Relaxed crystal structures

TiV2Mo3B4 (Amm2), relaxed in r2SCAN:
{"group": "Amm2", "cell": {"a": 3.127, "b": 8.264, "c": 8.345}, "sites": [["Ti", "2a", 0, 0, 0], ["V", "4e", 0.5, 0.2498, 0.0718], ["Mo", "2a", 0, 0, 0.6419], ["Mo", "4d", 0, 0.1787, 0.3226], ["B", "2b", 0.5, 0, 0.2096], ["B", "2b", 0.5, 0, 0.4323], ["B", "4e", 0.5, 0.111, 0.8228]]}

TiVB4 (Pmmm), no spin, relaxed in r2SCAN:
{"group": "Pmmm", "cell": {"a": 3.005, "b": 5.203, "c": 3.116}, "sites": [["Ti", "1a", 0, 0, 0], ["V", "1f", 0.5, 0.5, 0], ["B", "2n", 0, 0.3349, 0.5], ["B", "2p", 0.5, 0.1685, 0.5]]}

VB4 (Pnnm), relaxed in r2SCAN:
{"group": "Pnnm", "cell": {"a": 4.851, "b": 5.554, "c": 2.903}, "sites": [["V", "2a", 0, 0, 0], ["B", "4g", 0.1851, 0.6519, 0], ["B", "4g", 0.2056, 0.3329, 0]]}

VB (Pnma), no spin, relaxed in r2SCAN:
{"group": "Pnma", "cell": {"a": 5.647, "b": 2.967, "c": 4.294}, "sites": [["V", "4c", 0.1726, 0.25, 0.12], ["B", "4c", 0.0341, 0.25, 0.6079]]}

Ti5V2B12 (Immm), relaxed in r2SCAN:
{"group": "Immm", "cell": {"a": 3.173, "b": 34.207, "c": 3.012}, "sites": [["Ti", "2a", 0, 0, 0], ["Ti", "4h", 0, 0.0769, 0.5], ["Ti", "4g", 0, 0.1538, 0], ["V", "4h", 0, 0.226, 0.5], ["B", "4g", 0, 0.4744, 0], ["B", "4h", 0, 0.4488, 0.5], ["B", "4h", 0, 0.3977, 0.5], ["B", "4g", 0, 0.372, 0], ["B", "4g", 0, 0.3207, 0], ["B", "4h", 0, 0.2933, 0.5]]}
